Relaxed structures: Fm-3m Al(110) on P-4m2 Si3Ge(112) [diamond structure (110)]

11 cells of Al(110) on 3 of Si3Ge(112), with [3-3-2] along [20-1]; the film is strained by +1.8% and +1.6% in the plane and −1.0% along its normal. The learned potential PET-MAD placed the film on the substrate, for up to three pairs of terminations. DFT then relaxed up to 6 Å on each side of the interface, with the rest of the substrate held and the rest of the film rigid, and the same atoms of each slab alone.

The interface (Al99Ge36H12Si108), relaxed in r2SCAN+rVV10:
255
Lattice="5.4703 7.7543 0 -10.9406 7.7543 0 0 0 50.4" pbc="T T F"
H -1.89 1.839 7.419
H -4.942 3.796 7.404
H 0.528 3.796 7.404
H -7.316 5.804 7.388
H -1.846 5.804 7.388
H 3.625 5.804 7.388
H -10.456 7.722 7.431
H -4.986 7.722 7.431
H 0.485 7.722 7.431
H -7.36 9.593 7.419
H -1.89 9.593 7.419
H -4.942 11.55 7.404
Si -4.063 3.798 8.612
Si 1.407 3.798 8.612
Ge -2.754 5.775 8.629
Ge 2.717 5.775 8.629
Si -9.588 7.719 8.648
Si -4.117 7.719 8.648
Si 1.353 7.719 8.648
Si -8.218 9.62 8.645
Si -2.747 9.62 8.645
Si 2.723 9.62 8.645
Si -4.063 11.552 8.612
Ge -2.754 13.53 8.629
Si -1.355 1.853 10.532
Ge 0.006 3.818 10.54
Si -6.826 9.607 10.532
Si -1.355 9.607 10.532
Ge -5.465 11.573 10.54
Ge 0.006 11.573 10.54
Si -6.844 5.774 10.568
Si -1.374 5.774 10.568
Si -5.474 7.686 10.56
Si -0.004 7.686 10.56
Si -6.844 13.529 10.568
Si -5.474 15.441 10.56
Si -4.105 3.836 12.507
Si 1.366 3.836 12.507
Si -2.733 5.747 12.488
Si 2.737 5.747 12.488
Si -9.567 7.663 12.464
Si -4.097 7.663 12.464
Si 1.374 7.663 12.464
Ge -8.206 9.629 12.484
Ge -2.736 9.629 12.484
Ge 2.735 9.629 12.484
Si -4.105 11.59 12.507
Si -2.733 13.502 12.488
Si -1.368 1.885 14.44
Si 0 3.805 14.421
Si -6.838 5.724 14.401
Si -1.368 5.724 14.401
Ge -5.47 7.682 14.421
Ge 0 7.682 14.421
Si -6.838 9.64 14.44
Si -1.368 9.64 14.44
Si -5.47 11.559 14.421
Si 0 11.559 14.421
Si -6.838 13.478 14.401
Ge -5.47 15.436 14.421
Si -4.103 3.794 16.34
Si 1.368 3.794 16.34
Si -4.103 11.549 16.34
Ge -2.735 5.752 16.359
Ge 2.735 5.752 16.359
Si -9.573 7.71 16.378
Si -4.103 7.71 16.378
Si 1.368 7.71 16.378
Si -8.205 9.629 16.359
Si -2.735 9.629 16.359
Si 2.735 9.629 16.359
Ge -2.735 13.507 16.359
Si -1.368 1.865 18.279
Ge 0 3.823 18.298
Si -6.838 5.781 18.317
Si -1.368 5.781 18.317
Si -5.47 7.7 18.298
Si 0 7.7 18.298
Si -6.838 9.619 18.279
Si -1.368 9.619 18.279
Ge -5.47 11.577 18.298
Ge 0 11.577 18.298
Si -6.838 13.535 18.317
Si -5.47 15.454 18.298
Si -2.735 5.77 20.236
Si 2.735 5.77 20.236
Si -9.573 7.69 20.217
Si -4.103 7.69 20.217
Si 1.368 7.69 20.217
Ge -8.205 9.648 20.236
Ge -2.735 9.648 20.236
Ge 2.735 9.648 20.236
Si -2.735 13.525 20.236
Si -4.103 3.851 20.256
Si 1.368 3.851 20.256
Si -4.103 11.605 20.256
Si -1.368 1.922 22.194
Si 0 3.841 22.175
Si -6.838 5.76 22.156
Si -1.368 5.76 22.156
Ge -5.47 7.718 22.175
Ge 0 7.718 22.175
Si -6.838 9.676 22.194
Si -1.368 9.676 22.194
Si -5.47 11.595 22.175
Si 0 11.595 22.175
Si -6.838 13.514 22.156
Ge -5.47 15.472 22.175
Si -4.103 3.831 24.094
Si 1.368 3.831 24.094
Ge -2.735 5.788 24.113
Ge 2.735 5.789 24.113
Si -9.573 7.746 24.133
Si -4.103 7.746 24.133
Si 1.368 7.746 24.133
Si -8.205 9.666 24.113
Si -2.735 9.666 24.113
Si 2.735 9.666 24.113
Si -4.103 11.585 24.094
Ge -2.735 13.543 24.113
Si -1.35 1.85 26.005
Ge 0.007 3.805 26.043
Si -1.327 5.785 26.031
Si -0.043 7.742 26.007
Si -5.484 7.755 26.048
Si -1.381 9.68 26.027
Ge -0.021 11.633 26.02
Si -6.855 5.832 26.089
Si -6.869 9.662 26.082
Ge -5.434 11.584 26.104
Si -6.828 13.524 26.066
Si -5.452 15.445 26.068
Si -4.044 3.891 27.89
Si -2.676 5.797 27.926
Si 2.628 5.768 27.888
Si -4.003 7.718 27.873
Si 1.304 7.689 27.899
Ge 2.68 9.632 27.88
Si -9.599 7.687 28.038
Si 1.267 3.845 28.07
Si -8.167 5.803 28.069
Ge -8.239 9.653 28.089
Ge -2.643 9.684 28.06
Si -4.067 11.64 28.108
Si -0.244 3.813 29.939
Si -5.153 3.884 29.928
Si -6.628 5.757 29.883
Si 3.734 5.796 29.935
Ge 5.253 7.712 29.873
Si -5.606 11.736 29.931
Si -1.692 1.897 29.977
Si -1.548 5.82 30.011
Ge 0.163 7.622 30.023
Ge -5.048 7.651 29.998
Si -6.685 9.539 29.954
Si -1.108 9.716 29.956
Al 1.82 6.334 31.657
Al -3.395 4.279 31.797
Al -3.024 7.083 31.751
Al 2.039 9.173 31.839
Al -6.789 7.867 32.01
Al -5.518 13.343 32.025
Al 0.453 0.762 32.141
Al 0.924 3.618 32.098
Al -2.281 9.844 32.105
Al -1.807 12.706 32.126
Al -6.147 10.612 32.211
Al -1.404 2.574 33.333
Al -0.943 5.356 33.309
Al -0.433 8.08 33.306
Al 0.064 10.866 33.322
Al 3.118 4.614 33.403
Al -4.955 5.982 33.362
Al -8.881 6.726 33.447
Al 3.609 7.465 33.378
Al -4.472 8.829 33.394
Al -8.404 9.593 33.483
Al -3.886 11.611 33.482
Al -3.173 4.248 34.717
Al 1.306 6.392 34.688
Al -2.672 7.048 34.715
Al 1.816 9.188 34.725
Al 0.31 0.739 34.849
Al 0.793 3.606 34.83
Al -6.661 7.793 34.817
Al -2.147 9.838 34.83
Al -1.659 12.702 34.841
Al -5.628 13.403 34.824
Al -6.145 10.596 34.889
Al -1.442 2.516 36.173
Al 3.034 4.627 36.194
Al -0.944 5.334 36.174
Al -4.887 5.997 36.172
Al -8.88 6.718 36.215
Al 3.53 7.439 36.175
Al -0.41 8.101 36.176
Al -4.39 8.816 36.195
Al -8.395 9.542 36.231
Al 0.087 10.922 36.17
Al -3.896 11.651 36.23
Al 0.318 0.727 37.589
Al 0.815 3.547 37.589
Al -3.163 4.252 37.589
Al 1.312 6.366 37.589
Al -2.666 7.071 37.589
Al -6.645 7.776 37.589
Al 1.81 9.186 37.589
Al -2.169 9.891 37.589
Al -6.147 10.596 37.589
Al -1.672 12.711 37.589
Al -5.65 13.416 37.589
Al -1.425 2.487 39.009
Al 3.051 4.601 39.009
Al -0.927 5.306 39.009
Al -4.906 6.011 39.009
Al -8.884 6.716 39.009
Al 3.548 7.421 39.009
Al -0.43 8.126 39.009
Al -4.408 8.831 39.009
Al -8.387 9.536 39.009
Al 0.067 10.946 39.009
Al -3.911 11.651 39.009
Al 0.317 0.724 40.356
Al 0.815 3.544 40.356
Al -3.164 4.248 40.356
Al 1.312 6.363 40.356
Al -2.666 7.068 40.356
Al -6.645 7.773 40.356
Al 1.809 9.183 40.356
Al -2.169 9.888 40.356
Al -6.147 10.593 40.356
Al -1.672 12.708 40.356
Al -5.65 13.413 40.356
Al -1.425 2.477 41.827
Al 3.051 4.592 41.827
Al -0.928 5.297 41.827
Al -4.906 6.002 41.827
Al -8.884 6.707 41.827
Al 3.548 7.412 41.827
Al -0.43 8.117 41.827
Al -4.409 8.822 41.827
Al -8.387 9.527 41.827
Al 0.067 10.936 41.827
Al -3.911 11.641 41.827
Al 0.316 0.713 43.1
Al 0.813 3.533 43.1
Al -3.166 4.237 43.1
Al 1.31 6.352 43.1
Al -2.668 7.057 43.1
Al -6.647 7.762 43.1
Al 1.807 9.172 43.1
Al -2.171 9.877 43.1
Al -6.149 10.582 43.1
Al -1.674 12.697 43.1
Al -5.652 13.402 43.1

The strained slab of Fm-3m Al(110) alone (Al99), relaxed in r2SCAN+rVV10:
99
Lattice="5.4703 7.7543 0 -10.9406 7.7543 0 0 0 25.6" pbc="T T F"
Al 0.321 0.727 7.205
Al 0.818 3.547 7.205
Al -3.16 4.251 7.205
Al 1.316 6.366 7.205
Al -2.663 7.071 7.205
Al -6.641 7.776 7.205
Al 1.813 9.186 7.205
Al -2.166 9.891 7.205
Al -6.144 10.596 7.205
Al -1.668 12.711 7.205
Al -5.646 13.416 7.205
Al -1.419 2.489 8.53
Al 3.056 4.604 8.53
Al -0.922 5.309 8.53
Al -4.901 6.014 8.53
Al -8.879 6.719 8.53
Al 3.554 7.424 8.53
Al -0.425 8.129 8.53
Al -4.403 8.834 8.53
Al -8.382 9.539 8.53
Al 0.072 10.948 8.53
Al -3.906 11.653 8.53
Al 0.321 0.728 9.971
Al 0.818 3.548 9.971
Al -3.16 4.253 9.971
Al 1.316 6.367 9.971
Al -2.663 7.072 9.971
Al -6.641 7.777 9.971
Al 1.813 9.187 9.971
Al -2.165 9.892 9.971
Al -6.144 10.597 9.971
Al -1.668 12.712 9.971
Al -5.647 13.417 9.971
Al -1.419 2.491 11.376
Al 3.057 4.606 11.376
Al -0.922 5.311 11.376
Al -4.9 6.016 11.376
Al -8.879 6.721 11.376
Al 3.554 7.426 11.376
Al -0.425 8.131 11.376
Al -4.403 8.836 11.376
Al -8.381 9.541 11.376
Al 0.073 10.951 11.376
Al -3.906 11.656 11.376
Al 0.322 0.731 12.794
Al 0.819 3.551 12.794
Al -3.16 4.256 12.794
Al 1.316 6.371 12.794
Al -2.662 7.076 12.794
Al -6.641 7.78 12.794
Al 1.813 9.19 12.794
Al -2.165 9.895 12.794
Al -6.143 10.6 12.794
Al -1.668 12.715 12.794
Al -5.646 13.42 12.794
Al -1.421 2.491 14.214
Al 3.055 4.606 14.214
Al -0.923 5.311 14.214
Al -4.902 6.016 14.214
Al -8.88 6.721 14.214
Al 3.552 7.425 14.214
Al -0.426 8.13 14.214
Al -4.404 8.835 14.214
Al -8.383 9.54 14.214
Al 0.071 10.95 14.214
Al -3.907 11.655 14.214
Al 0.321 0.728 15.562
Al 0.819 3.548 15.562
Al -3.16 4.253 15.562
Al 1.316 6.368 15.562
Al -2.663 7.072 15.562
Al -6.641 7.777 15.562
Al 1.813 9.187 15.562
Al -2.165 9.892 15.562
Al -6.144 10.597 15.562
Al -1.668 12.712 15.562
Al -5.646 13.417 15.562
Al -1.421 2.481 17.032
Al 3.055 4.596 17.032
Al -0.924 5.301 17.032
Al -4.902 6.006 17.032
Al -8.88 6.711 17.032
Al 3.552 7.416 17.032
Al -0.426 8.121 17.032
Al -4.405 8.826 17.032
Al -8.383 9.531 17.032
Al 0.071 10.941 17.032
Al -3.907 11.646 17.032
Al 0.319 0.717 18.305
Al 0.817 3.537 18.305
Al -3.162 4.242 18.305
Al 1.314 6.357 18.305
Al -2.664 7.062 18.305
Al -6.643 7.766 18.305
Al 1.811 9.176 18.305
Al -2.167 9.881 18.305
Al -6.145 10.586 18.305
Al -1.67 12.701 18.305
Al -5.648 13.406 18.305
